Relaxed structures from a DFT study of MeSH adsorbed on bare Rh(111)

They can include metastable forms and reference structures, such as a clean host or a free molecule. Learned potentials proposed many of the starting structures, and made any amorphous part.

A slab (CH4Rh64S), relaxed in r2SCAN+rVV10 with the first 32 atoms held:
70
Lattice="10.7142 0 0 -5.3571 9.2788 0 0 0 27" pbc="T T F"
Rh 0 1.546 5
Rh 2.679 1.546 5
Rh 5.357 1.546 5
Rh 8.036 1.546 5
Rh -1.339 3.866 5
Rh 1.339 3.866 5
Rh 4.018 3.866 5
Rh 6.696 3.866 5
Rh -2.679 6.186 5
Rh 0 6.186 5
Rh 2.679 6.186 5
Rh 5.357 6.186 5
Rh -4.018 8.506 5
Rh -1.339 8.506 5
Rh 1.339 8.506 5
Rh 4.018 8.506 5
Rh 1.339 0.773 7.187
Rh 4.018 0.773 7.187
Rh 6.696 0.773 7.187
Rh 9.375 0.773 7.187
Rh 0 3.093 7.187
Rh 2.679 3.093 7.187
Rh 5.357 3.093 7.187
Rh 8.036 3.093 7.187
Rh -1.339 5.413 7.187
Rh 1.339 5.413 7.187
Rh 4.018 5.413 7.187
Rh 6.696 5.413 7.187
Rh -2.679 7.732 7.187
Rh 0 7.732 7.187
Rh 2.679 7.732 7.187
Rh 5.357 7.732 7.187
Rh 2.679 0.002 9.335
Rh 10.704 0.002 9.337
Rh 1.335 2.322 9.336
Rh 4.017 2.317 9.336
Rh 6.692 2.317 9.335
Rh 9.366 2.317 9.337
Rh -0.002 4.647 9.336
Rh 2.672 4.646 9.336
Rh 5.352 4.642 9.336
Rh 8.031 4.642 9.336
Rh -1.34 6.963 9.334
Rh 4.01 6.964 9.333
Rh 6.692 6.962 9.336
Rh 5.359 -0.001 9.353
Rh 1.335 6.973 9.354
Rh 2.665 9.276 9.354
Rh -0.005 1.552 11.491
Rh 2.666 1.552 11.492
Rh 5.34 1.567 11.49
Rh 8.034 1.563 11.488
Rh -1.348 3.869 11.492
Rh 1.33 3.867 11.491
Rh 4.01 3.869 11.49
Rh 6.689 3.874 11.49
Rh -2.689 6.188 11.491
Rh -0.018 6.177 11.486
Rh 2.679 6.173 11.486
Rh 5.352 6.188 11.49
Rh -4.026 8.51 11.49
Rh -1.368 8.508 11.487
Rh 4.03 8.511 11.486
Rh 1.334 8.502 11.634
S 1.264 8.62 13.895
H 2.329 6.461 14.208
H 0.15 7.921 14.221
H 3.435 7.838 14.438
C 2.439 7.452 14.652
H 2.26 7.429 15.727

A slab (CH4Rh64S), relaxed in r2SCAN+rVV10 with the first 32 atoms held:
70
Lattice="10.7142 0 0 -5.3571 9.2788 0 0 0 27" pbc="T T F"
Rh 0 1.546 5
Rh 2.679 1.546 5
Rh 5.357 1.546 5
Rh 8.036 1.546 5
Rh -1.339 3.866 5
Rh 1.339 3.866 5
Rh 4.018 3.866 5
Rh 6.696 3.866 5
Rh -2.679 6.186 5
Rh 0 6.186 5
Rh 2.679 6.186 5
Rh 5.357 6.186 5
Rh -4.018 8.506 5
Rh -1.339 8.506 5
Rh 1.339 8.506 5
Rh 4.018 8.506 5
Rh 1.339 0.773 7.187
Rh 4.018 0.773 7.187
Rh 6.696 0.773 7.187
Rh 9.375 0.773 7.187
Rh 0 3.093 7.187
Rh 2.679 3.093 7.187
Rh 5.357 3.093 7.187
Rh 8.036 3.093 7.187
Rh -1.339 5.413 7.187
Rh 1.339 5.413 7.187
Rh 4.018 5.413 7.187
Rh 6.696 5.413 7.187
Rh -2.679 7.732 7.187
Rh 0 7.732 7.187
Rh 2.679 7.732 7.187
Rh 5.357 7.732 7.187
Rh 10.71 0.003 9.335
Rh -1.342 2.326 9.336
Rh 1.332 2.327 9.337
Rh 4.013 2.322 9.336
Rh 6.691 2.322 9.336
Rh -2.678 4.645 9.335
Rh 2.669 4.644 9.335
Rh 5.352 4.642 9.336
Rh -4.017 6.961 9.336
Rh 4.009 6.961 9.336
Rh -2.679 9.277 9.337
Rh -0.005 9.276 9.335
Rh 2.671 9.277 9.336
Rh -0.004 4.651 9.354
Rh -1.336 6.957 9.355
Rh 1.326 6.957 9.352
Rh -0.008 1.548 11.491
Rh 2.67 1.552 11.491
Rh 5.349 1.555 11.491
Rh 8.028 1.55 11.492
Rh -1.357 3.855 11.484
Rh 1.341 3.854 11.489
Rh 4.012 3.869 11.491
Rh 6.686 3.869 11.491
Rh -2.708 6.19 11.49
Rh 2.689 6.19 11.485
Rh 5.349 6.19 11.49
Rh -4.031 8.513 11.491
Rh -1.356 8.531 11.491
Rh 1.338 8.528 11.485
Rh 4.012 8.512 11.491
Rh -0.004 6.191 11.624
S -0.149 6.208 13.888
H -0.155 4.894 14.217
H 2.24 5.946 14.216
H 1.677 7.625 14.413
C 1.464 6.581 14.646
H 1.382 6.441 15.724

A slab (CH4Rh64S), relaxed in r2SCAN+rVV10 with the first 32 atoms held:
70
Lattice="10.7142 0 0 -5.3571 9.2788 0 0 0 27" pbc="T T F"
Rh 0 1.546 5
Rh 2.679 1.546 5
Rh 5.357 1.546 5
Rh 8.036 1.546 5
Rh -1.339 3.866 5
Rh 1.339 3.866 5
Rh 4.018 3.866 5
Rh 6.696 3.866 5
Rh -2.679 6.186 5
Rh 0 6.186 5
Rh 2.679 6.186 5
Rh 5.357 6.186 5
Rh -4.018 8.506 5
Rh -1.339 8.506 5
Rh 1.339 8.506 5
Rh 4.018 8.506 5
Rh 1.339 0.773 7.187
Rh 4.018 0.773 7.187
Rh 6.696 0.773 7.187
Rh 9.375 0.773 7.187
Rh 0 3.093 7.187
Rh 2.679 3.093 7.187
Rh 5.357 3.093 7.187
Rh 8.036 3.093 7.187
Rh -1.339 5.413 7.187
Rh 1.339 5.413 7.187
Rh 4.018 5.413 7.187
Rh 6.696 5.413 7.187
Rh -2.679 7.732 7.187
Rh 0 7.732 7.187
Rh 2.679 7.732 7.187
Rh 5.357 7.732 7.187
Rh -0.002 0.005 9.333
Rh -1.342 2.324 9.331
Rh 1.335 2.322 9.332
Rh 4.019 2.318 9.333
Rh 6.69 2.316 9.335
Rh -2.676 4.648 9.335
Rh 2.67 4.647 9.334
Rh 5.353 4.642 9.332
Rh -4.014 6.958 9.333
Rh -1.333 6.964 9.341
Rh 1.329 6.963 9.341
Rh 4.008 6.96 9.335
Rh -0.004 9.274 9.335
Rh -0.004 4.655 9.369
Rh -2.67 9.274 9.354
Rh 2.662 9.273 9.358
Rh -0.01 1.535 11.483
Rh 2.661 1.559 11.487
Rh 5.346 1.597 11.489
Rh 8.034 1.556 11.484
Rh -1.375 3.847 11.519
Rh 1.365 3.841 11.524
Rh 4.01 3.868 11.485
Rh 6.695 3.865 11.485
Rh -2.74 6.174 11.491
Rh 2.729 6.168 11.491
Rh 5.351 6.189 11.485
Rh -4.042 8.51 11.489
Rh 4.026 8.508 11.488
Rh -0.001 6.145 11.625
Rh 1.404 8.546 11.576
Rh -1.421 8.552 11.578
H 0.004 4.57 12.524
S -0.013 7.799 13.111
C -0.024 7.721 14.921
H -0.924 7.189 15.223
H 0.872 7.187 15.234
H -0.026 8.742 15.298

A slab (CH4Rh64S), relaxed in rev-vdW-DF2 with the first 32 atoms held:
70
Lattice="10.7806 0 0 -5.3903 9.3363 0 0 0 27.1674" pbc="T T F"
Rh 0 1.556 5.031
Rh 2.696 1.556 5.031
Rh 5.39 1.556 5.031
Rh 8.086 1.556 5.031
Rh -1.347 3.89 5.031
Rh 1.347 3.89 5.031
Rh 4.043 3.89 5.031
Rh 6.737 3.89 5.031
Rh -2.696 6.224 5.031
Rh 0 6.224 5.031
Rh 2.696 6.224 5.031
Rh 5.39 6.224 5.031
Rh -4.043 8.559 5.031
Rh -1.347 8.559 5.031
Rh 1.347 8.559 5.031
Rh 4.043 8.559 5.031
Rh 1.347 0.778 7.232
Rh 4.043 0.778 7.232
Rh 6.737 0.778 7.232
Rh 9.433 0.778 7.232
Rh 0 3.112 7.232
Rh 2.696 3.112 7.232
Rh 5.39 3.112 7.232
Rh 8.086 3.112 7.232
Rh -1.347 5.447 7.232
Rh 1.347 5.447 7.232
Rh 4.043 5.447 7.232
Rh 6.738 5.447 7.232
Rh -2.696 7.78 7.232
Rh 0 7.78 7.232
Rh 2.696 7.78 7.232
Rh 5.39 7.78 7.232
Rh 2.692 -0.001 9.389
Rh 1.341 2.34 9.396
Rh 4.038 2.338 9.395
Rh 6.733 2.34 9.394
Rh 9.428 2.341 9.387
Rh -2.699 4.676 9.404
Rh -0.006 4.676 9.4
Rh 2.687 4.672 9.396
Rh 5.387 4.671 9.396
Rh -4.032 6.995 9.427
Rh -1.353 7.004 9.401
Rh 1.327 6.994 9.427
Rh 4.038 7.003 9.401
Rh -0.004 9.334 9.393
Rh 2.689 9.333 9.393
Rh 5.388 9.332 9.392
Rh -1.353 3.848 11.542
Rh -0.01 1.561 11.558
Rh 2.685 1.564 11.559
Rh 5.385 1.565 11.561
Rh 8.079 1.56 11.559
Rh 1.356 3.878 11.564
Rh 4.035 3.894 11.563
Rh 6.715 3.88 11.562
Rh 2.698 6.227 11.569
Rh 5.37 6.225 11.569
Rh -4.067 8.584 11.562
Rh -1.358 8.621 11.55
Rh 1.354 8.579 11.559
Rh 4.035 8.566 11.563
Rh -2.744 6.243 11.666
Rh 0.032 6.239 11.667
S -1.357 6.213 13.453
H -1.382 3.973 14.276
H -1.347 7.306 14.282
C -1.365 4.949 14.781
H -2.269 5.088 15.387
H -0.45 5.062 15.375

A slab (CH4Rh64S), relaxed in vdW-DF2 with the first 32 atoms held:
70
Lattice="11.1738 0 0 -5.5869 9.6768 0 0 0 28.1583" pbc="T T F"
Rh 0 1.612 5.215
Rh 2.794 1.612 5.215
Rh 5.587 1.612 5.215
Rh 8.381 1.612 5.215
Rh -1.396 4.032 5.215
Rh 1.396 4.032 5.215
Rh 4.19 4.032 5.215
Rh 6.983 4.032 5.215
Rh -2.794 6.451 5.215
Rh 0 6.451 5.215
Rh 2.794 6.451 5.215
Rh 5.587 6.451 5.215
Rh -4.19 8.871 5.215
Rh -1.396 8.871 5.215
Rh 1.396 8.871 5.215
Rh 4.19 8.871 5.215
Rh 1.396 0.806 7.495
Rh 4.19 0.806 7.495
Rh 6.983 0.806 7.495
Rh 9.777 0.806 7.495
Rh 0 3.226 7.495
Rh 2.794 3.226 7.495
Rh 5.587 3.226 7.495
Rh 8.381 3.226 7.495
Rh -1.396 5.645 7.495
Rh 1.396 5.645 7.495
Rh 4.19 5.645 7.495
Rh 6.983 5.645 7.495
Rh -2.794 8.064 7.495
Rh 0 8.064 7.495
Rh 2.794 8.064 7.495
Rh 5.587 8.064 7.495
Rh 1.39 2.425 9.733
Rh 4.186 2.425 9.733
Rh 6.979 2.426 9.732
Rh 9.772 2.425 9.72
Rh -2.795 4.847 9.744
Rh -0.007 4.847 9.739
Rh 2.785 4.843 9.735
Rh 5.584 4.842 9.734
Rh -1.403 7.259 9.742
Rh 4.186 7.257 9.74
Rh -2.798 9.676 9.724
Rh -0.003 9.675 9.728
Rh 2.788 9.671 9.729
Rh 5.585 9.669 9.729
Rh -4.169 7.244 9.782
Rh 1.367 7.243 9.782
Rh -1.402 3.972 11.948
Rh -0.009 1.617 11.977
Rh 2.781 1.625 11.979
Rh 5.583 1.628 11.982
Rh 8.375 1.615 11.978
Rh 1.404 4.02 11.983
Rh 4.183 4.038 11.984
Rh 6.962 4.022 11.981
Rh 2.798 6.455 11.993
Rh 5.564 6.451 11.993
Rh -4.216 8.903 11.982
Rh 1.406 8.896 11.978
Rh 4.182 8.879 11.981
Rh -1.406 8.956 11.957
Rh -2.85 6.481 12.108
Rh 0.037 6.477 12.108
S -1.408 6.439 13.999
H -1.399 7.537 14.807
H -1.425 4.197 14.886
C -1.415 5.17 15.373
H -2.314 5.316 15.968
H -0.51 5.3 15.964

A slab (CH4Rh64S), relaxed in RPBE with the first 32 atoms held:
70
Lattice="10.8985 0 0 -5.4492 9.4384 0 0 0 27.4644" pbc="T T F"
Rh 0 1.573 5.086
Rh 2.725 1.573 5.086
Rh 5.449 1.573 5.086
Rh 8.174 1.573 5.086
Rh -1.362 3.933 5.086
Rh 1.362 3.933 5.086
Rh 4.087 3.933 5.086
Rh 6.811 3.933 5.086
Rh -2.725 6.292 5.086
Rh 0 6.292 5.086
Rh 2.725 6.292 5.086
Rh 5.449 6.292 5.086
Rh -4.087 8.652 5.086
Rh -1.362 8.652 5.086
Rh 1.362 8.652 5.086
Rh 4.087 8.652 5.086
Rh 1.362 0.786 7.311
Rh 4.087 0.786 7.311
Rh 6.811 0.786 7.311
Rh 9.536 0.786 7.311
Rh 0 3.146 7.311
Rh 2.725 3.146 7.311
Rh 5.449 3.146 7.311
Rh 8.174 3.146 7.311
Rh -1.362 5.506 7.311
Rh 1.362 5.506 7.311
Rh 4.087 5.506 7.311
Rh 6.811 5.506 7.311
Rh -2.725 7.865 7.311
Rh 0 7.865 7.311
Rh 2.725 7.865 7.311
Rh 5.449 7.865 7.311
Rh 2.72 -0.001 9.488
Rh -1.368 2.369 9.487
Rh 1.356 2.366 9.495
Rh 4.082 2.365 9.493
Rh 6.806 2.367 9.493
Rh -2.728 4.728 9.505
Rh -0.007 4.728 9.5
Rh 2.716 4.724 9.495
Rh 5.446 4.723 9.495
Rh -4.073 7.07 9.531
Rh -1.369 7.08 9.501
Rh 1.338 7.069 9.532
Rh 4.082 7.079 9.501
Rh -0.004 9.436 9.491
Rh 2.718 9.435 9.492
Rh 5.447 9.434 9.491
Rh -0.01 1.579 11.678
Rh 2.713 1.583 11.68
Rh 5.444 1.584 11.682
Rh 8.168 1.577 11.679
Rh -1.368 3.889 11.663
Rh 1.37 3.922 11.685
Rh 4.078 3.937 11.685
Rh 6.787 3.923 11.682
Rh 2.727 6.296 11.691
Rh 5.429 6.294 11.691
Rh -4.113 8.68 11.683
Rh -1.373 8.721 11.668
Rh 1.37 8.675 11.679
Rh 4.079 8.66 11.684
Rh -2.769 6.313 11.81
Rh 0.026 6.31 11.81
S -1.373 6.312 13.617
H -1.364 7.435 14.398
H -1.393 4.118 14.603
C -1.377 5.125 15.035
H -2.278 5.305 15.633
H -0.464 5.282 15.621

A slab (CH4Rh64S), relaxed in rev-vdW-DF2 with the first 32 atoms held:
70
Lattice="10.7806 0 0 -5.3903 9.3363 0 0 0 27.1674" pbc="T T F"
Rh 0 1.556 5.031
Rh 2.696 1.556 5.031
Rh 5.39 1.556 5.031
Rh 8.086 1.556 5.031
Rh -1.347 3.89 5.031
Rh 1.347 3.89 5.031
Rh 4.043 3.89 5.031
Rh 6.737 3.89 5.031
Rh -2.696 6.224 5.031
Rh 0 6.224 5.031
Rh 2.696 6.224 5.031
Rh 5.39 6.224 5.031
Rh -4.043 8.559 5.031
Rh -1.347 8.559 5.031
Rh 1.347 8.559 5.031
Rh 4.043 8.559 5.031
Rh 1.347 0.778 7.232
Rh 4.043 0.778 7.232
Rh 6.737 0.778 7.232
Rh 9.433 0.778 7.232
Rh 0 3.112 7.232
Rh 2.696 3.112 7.232
Rh 5.39 3.112 7.232
Rh 8.086 3.112 7.232
Rh -1.347 5.447 7.232
Rh 1.347 5.447 7.232
Rh 4.043 5.447 7.232
Rh 6.738 5.447 7.232
Rh -2.696 7.78 7.232
Rh 0 7.78 7.232
Rh 2.696 7.78 7.232
Rh 5.39 7.78 7.232
Rh -0.003 0.005 9.392
Rh 1.342 2.337 9.392
Rh 4.042 2.334 9.393
Rh 6.73 2.332 9.395
Rh 9.429 2.339 9.392
Rh -2.695 4.676 9.395
Rh -0.005 4.685 9.427
Rh 2.686 4.675 9.394
Rh 5.385 4.671 9.393
Rh -4.041 7.002 9.393
Rh -1.344 7.007 9.402
Rh 1.337 7.006 9.402
Rh 4.033 7.004 9.394
Rh -2.688 9.332 9.413
Rh -0.004 9.333 9.397
Rh 2.678 9.331 9.416
Rh -0.01 1.545 11.555
Rh 2.677 1.568 11.559
Rh 5.38 1.605 11.561
Rh 8.084 1.566 11.555
Rh -1.384 3.87 11.591
Rh 1.373 3.865 11.595
Rh 4.034 3.892 11.558
Rh 6.736 3.889 11.557
Rh -2.756 6.213 11.563
Rh 2.743 6.207 11.563
Rh 5.384 6.228 11.557
Rh -4.067 8.563 11.561
Rh -1.43 8.603 11.643
Rh 1.412 8.598 11.641
Rh 4.051 8.561 11.56
Rh -0.004 6.185 11.687
H 0.003 4.598 12.599
S -0.013 7.847 13.194
C -0.027 7.759 15.017
H -0.935 7.22 15.314
H 0.876 7.222 15.329
H -0.032 8.787 15.399

A slab (CH4Rh64S), relaxed in vdW-DF2 with the first 32 atoms held:
70
Lattice="11.1738 0 0 -5.5869 9.6768 0 0 0 28.1583" pbc="T T F"
Rh 0 1.612 5.215
Rh 2.794 1.612 5.215
Rh 5.587 1.612 5.215
Rh 8.381 1.612 5.215
Rh -1.396 4.032 5.215
Rh 1.396 4.032 5.215
Rh 4.19 4.032 5.215
Rh 6.983 4.032 5.215
Rh -2.794 6.451 5.215
Rh 0 6.451 5.215
Rh 2.794 6.451 5.215
Rh 5.587 6.451 5.215
Rh -4.19 8.871 5.215
Rh -1.396 8.871 5.215
Rh 1.396 8.871 5.215
Rh 4.19 8.871 5.215
Rh 1.396 0.806 7.495
Rh 4.19 0.806 7.495
Rh 6.983 0.806 7.495
Rh 9.777 0.806 7.495
Rh 0 3.226 7.495
Rh 2.794 3.226 7.495
Rh 5.587 3.226 7.495
Rh 8.381 3.226 7.495
Rh -1.396 5.645 7.495
Rh 1.396 5.645 7.495
Rh 4.19 5.645 7.495
Rh 6.983 5.645 7.495
Rh -2.794 8.064 7.495
Rh 0 8.064 7.495
Rh 2.794 8.064 7.495
Rh 5.587 8.064 7.495
Rh -0.003 0.005 9.728
Rh -1.4 2.424 9.729
Rh 1.391 2.422 9.73
Rh 4.189 2.417 9.728
Rh 6.976 2.415 9.731
Rh -2.792 4.846 9.732
Rh 2.781 4.846 9.732
Rh 5.581 4.841 9.729
Rh -4.187 7.258 9.728
Rh -1.391 7.263 9.743
Rh 1.383 7.263 9.742
Rh 4.178 7.26 9.731
Rh -0.004 9.67 9.738
Rh -0.005 4.861 9.778
Rh -2.778 9.667 9.763
Rh 2.77 9.668 9.767
Rh -0.009 1.596 11.971
Rh 2.775 1.627 11.981
Rh 8.38 1.625 11.976
Rh 5.576 1.674 11.975
Rh -1.442 4.003 12.019
Rh 1.43 4 12.026
Rh 4.18 4.032 11.976
Rh 6.982 4.031 11.977
Rh -2.866 6.433 11.978
Rh 2.852 6.428 11.978
Rh 5.58 6.454 11.975
Rh -4.219 8.871 11.981
Rh 4.202 8.87 11.982
Rh -0.006 6.395 12.132
Rh -1.501 8.926 12.088
Rh 1.483 8.922 12.085
H 0.004 4.751 12.998
S -0.014 8.129 13.662
C -0.041 8.043 15.528
H -0.94 7.502 15.816
H 0.857 7.517 15.841
H -0.055 9.064 15.902

A slab (CH4Rh64S), relaxed in RPBE with the first 32 atoms held:
70
Lattice="10.8985 0 0 -5.4492 9.4384 0 0 0 27.4644" pbc="T T F"
Rh 0 1.573 5.086
Rh 2.725 1.573 5.086
Rh 5.449 1.573 5.086
Rh 8.174 1.573 5.086
Rh -1.362 3.933 5.086
Rh 1.362 3.933 5.086
Rh 4.087 3.933 5.086
Rh 6.811 3.933 5.086
Rh -2.725 6.292 5.086
Rh 0 6.292 5.086
Rh 2.725 6.292 5.086
Rh 5.449 6.292 5.086
Rh -4.087 8.652 5.086
Rh -1.362 8.652 5.086
Rh 1.362 8.652 5.086
Rh 4.087 8.652 5.086
Rh 1.362 0.786 7.311
Rh 4.087 0.786 7.311
Rh 6.811 0.786 7.311
Rh 9.536 0.786 7.311
Rh 0 3.146 7.311
Rh 2.725 3.146 7.311
Rh 5.449 3.146 7.311
Rh 8.174 3.146 7.311
Rh -1.362 5.506 7.311
Rh 1.362 5.506 7.311
Rh 4.087 5.506 7.311
Rh 6.811 5.506 7.311
Rh -2.725 7.865 7.311
Rh 0 7.865 7.311
Rh 2.725 7.865 7.311
Rh 5.449 7.865 7.311
Rh -0.003 0.005 9.492
Rh 1.356 2.362 9.492
Rh 4.085 2.359 9.492
Rh 6.804 2.357 9.493
Rh 9.532 2.364 9.491
Rh -2.724 4.727 9.494
Rh -0.005 4.739 9.529
Rh 2.715 4.727 9.493
Rh 5.444 4.722 9.491
Rh -4.085 7.079 9.492
Rh -1.359 7.083 9.502
Rh 1.351 7.083 9.502
Rh 4.076 7.081 9.493
Rh -2.714 9.432 9.517
Rh -0.005 9.434 9.497
Rh 2.705 9.432 9.519
Rh -0.01 1.56 11.676
Rh 2.706 1.585 11.681
Rh 5.438 1.627 11.682
Rh 8.172 1.583 11.677
Rh -1.398 3.912 11.714
Rh 1.386 3.907 11.719
Rh 4.077 3.934 11.679
Rh 6.81 3.931 11.678
Rh -2.791 6.279 11.683
Rh 2.777 6.274 11.684
Rh 5.442 6.296 11.678
Rh -4.111 8.656 11.682
Rh 4.094 8.654 11.681
Rh -0.004 6.253 11.828
Rh -1.442 8.696 11.779
Rh 1.423 8.691 11.776
H 0.002 4.65 12.705
S -0.012 7.929 13.338
C -0.005 7.858 15.18
H -0.911 7.329 15.497
H 0.898 7.32 15.489
H 0.001 8.889 15.553
